Relaxed structures from a DFT study of trimethyl(pyrrolidino)silane adsorbed on hydroxylated anatase TiO2(001), with 4.7 terminal OH per nm²

They can include metastable forms and reference structures, such as a clean host or a free molecule. Learned potentials proposed many of the starting structures, and made any amorphous part.

A slab (C7H29NO78SiTi36), relaxed in r2SCAN+rVV10 with the first 63 atoms held:
152
Lattice="11.3252 0 0 0 11.3252 0 0 0 36" pbc="T T F"
H 8.209 0.358 5
H 1.219 0.565 5.51
H 5.074 3.08 5.616
O 7.602 0.597 5.709
H 11.316 2.146 5.725
O 0.296 0.587 5.818
O 3.492 0.589 5.821
H 3.692 1.567 5.768
H 7.426 2.144 5.76
O 11.254 3.138 5.788
O 4.137 3.077 5.883
O 7.269 3.125 5.881
O 0.017 5.879 6.621
O 3.733 5.895 6.627
O 7.56 5.909 6.598
O 11.28 9.149 6.622
O 3.805 9.166 6.598
O 7.571 9.197 6.658
Ti 11.31 4.165 7.205
Ti 3.755 10.856 7.22
Ti 7.536 10.867 7.233
Ti 3.772 4.221 7.28
Ti 7.527 4.213 7.252
Ti 11.322 10.812 7.269
Ti -0.001 7.499 7.414
Ti 3.772 7.538 7.405
Ti 7.549 7.511 7.417
O 9.453 11.131 7.65
O 5.666 11.151 7.643
O 1.909 3.917 7.657
O 9.411 4.004 7.693
O 5.644 4.198 7.778
O 5.663 7.532 7.775
O 9.434 7.519 7.785
O 1.884 7.566 7.78
O 1.871 10.9 7.752
O 3.765 3.738 9.233
O 7.541 3.722 9.218
O 11.323 3.737 9.187
O 7.551 11.246 9.197
O 11.315 11.25 9.237
O 3.781 11.277 9.204
O 3.774 7.502 9.328
O 7.546 7.479 9.333
O 11.324 7.494 9.337
Ti 1.874 3.714 9.639
Ti 9.431 3.734 9.633
Ti 5.655 11.305 9.639
Ti 9.438 11.298 9.65
Ti 5.659 3.75 9.663
Ti 1.887 7.501 9.727
Ti 5.658 7.518 9.728
Ti 9.437 7.51 9.728
Ti 1.89 11.271 9.658
O 1.877 1.839 10.058
O 5.665 1.846 10.059
O 9.434 1.844 10.06
O 1.883 5.615 10.093
O 5.657 5.631 10.125
O 9.435 5.617 10.103
O 1.894 9.389 10.119
O 5.66 9.404 10.093
O 9.427 9.398 10.096
O 5.645 11.284 11.602
O 9.441 11.295 11.634
O 1.884 3.727 11.675
O 5.669 3.727 11.692
O 9.413 3.729 11.681
O 1.875 7.512 11.67
O 5.661 7.516 11.698
O 9.439 7.509 11.689
O 1.885 11.293 11.652
Ti 1.878 9.412 12.041
Ti 5.656 9.41 12.03
Ti 9.441 9.414 12.031
Ti 5.65 1.829 12.073
Ti 1.877 1.854 12.111
Ti 9.441 1.861 12.098
Ti 1.874 5.608 12.093
Ti 5.667 5.589 12.123
Ti 9.435 5.597 12.126
O 3.769 9.418 12.436
O 7.547 9.42 12.422
O 11.322 9.422 12.437
O 7.54 1.822 12.505
O 3.774 1.86 12.531
O 11.313 1.866 12.537
O 3.778 5.63 12.531
O 11.32 5.601 12.545
O 7.54 5.634 12.583
O 5.665 1.377 13.969
O 1.891 6.031 13.992
O 1.883 9.374 13.997
O 5.662 9.429 13.98
O 9.432 9.383 13.979
O 1.905 1.591 14.057
O 9.389 1.604 14.068
O 5.631 5.755 14.127
O 9.453 5.845 14.083
Ti 7.547 9.371 14.341
Ti 3.771 9.398 14.355
Ti 11.321 9.4 14.37
Ti 7.534 1.335 14.451
Ti 3.785 1.369 14.497
Ti 11.32 1.414 14.533
Ti 0.011 6.086 14.521
Ti 3.769 6.077 14.48
Ti 7.556 6.034 14.561
O 3.816 7.749 15.137
O 7.529 7.742 15.144
O 11.301 7.77 15.188
O 3.74 11.015 15.179
O 7.586 11.006 15.155
O 11.311 11.018 15.187
O 4.063 2.455 15.89
O 7.182 2.462 15.885
O 11.301 2.483 15.873
H 3.827 3.428 15.935
H 0.133 3.974 15.869
O 3.371 4.928 15.885
O 0.265 4.985 15.905
H 7.519 4.026 16.006
H 2.41 4.906 16.049
O 7.608 5.016 16.008
H 6.226 2.478 16.082
H 9.602 11.022 16.995
H 1.488 0.13 17.138
H 10.943 2.225 17.308
H 9.682 4.536 17.516
H 8.728 2.307 17.787
H 9.909 9.711 18.122
C 9.696 10.781 18.056
C 1.435 0.028 18.224
H 1.108 3.437 18.158
N 10.766 2.169 18.375
C 9.557 4.199 18.546
H 1.694 10.319 18.465
H 8.731 10.96 18.536
C 9.372 2.693 18.577
H 2.2 0.671 18.664
Si 11.063 0.422 18.848
C 0.395 3.198 18.946
H 8.704 4.729 18.967
H 0.02 5.337 19.094
C 10.851 4.398 19.336
H 9.001 2.352 19.548
H 0.939 2.777 19.791
H 10.649 4.382 20.411
C 10.966 0.351 20.709
H 11.077 10.635 21.024
H 10.005 0.701 21.091
H 0.434 0.92 21.198
